Relaxed point defects in Y3Bi2Se (P-3m1)

Each is one defect in a periodic cell, named by the atoms that it adds and removes. Nearby atoms may have rearranged, and its site needn't be the most stable one. Unless it was free, the lattice is the bulk crystal's, which may come from another functional.

One Se vacancy (Bi18Se8Y27), relaxed in r2SCAN+rVV10:
53
Lattice="6.4863 -3.7448 -10.5769 0 7.4897 -10.5769 0 0 31.7307" pbc="T T T"
Bi 4.341 2.506 -12.45
Y 4.33 2.5 -6.874
Se 4.318 0.012 -5.288
Se 2.169 3.733 -5.288
Y 4.281 -2.472 -3.701
Y 2.156 1.245 -3.703
Y 0 4.943 -3.701
Bi 2.166 -1.251 -1.854
Bi 0 2.502 -1.854
Bi 4.323 2.496 -1.856
Y 0 0 -0.001
Y 4.329 0.009 0
Y 2.172 3.745 0
Bi 4.32 -2.494 1.854
Bi 2.145 1.239 1.873
Bi 0 4.988 1.854
Y 2.205 -1.273 3.701
Y 0 2.546 3.701
Y 4.319 2.494 3.691
Se 4.337 0 5.288
Se 2.169 3.756 5.288
Y 4.319 -2.494 6.886
Y 2.205 1.273 6.876
Y 0 4.987 6.886
Bi 2.145 -1.239 8.704
Bi 0 2.477 8.704
Bi 4.32 2.494 8.723
Y 0 0 10.578
Y 4.329 -0.009 10.577
Y 2.157 3.754 10.577
Bi 4.323 -2.496 12.433
Bi 2.166 1.251 12.431
Bi 0 4.992 12.433
Y 2.156 -1.245 14.28
Y 0 2.49 14.28
Y 4.281 2.472 14.278
Se 0 0 15.878
Se 4.318 -0.012 15.865
Se 2.149 3.745 15.865
Y 4.33 -2.5 17.451
Y 2.167 1.251 17.463
Y 0 5 17.451
Bi 2.163 -1.249 19.298
Bi 0 2.498 19.298
Y 0 0 21.154
Y 4.314 0 21.154
Y 2.157 3.736 21.154
Bi 4.341 -2.506 23.027
Bi 2.163 1.249 23.01
Bi 0 5.012 23.027
Y 2.167 -1.251 24.845
Y 0 2.502 24.845
Se 0 0 26.43
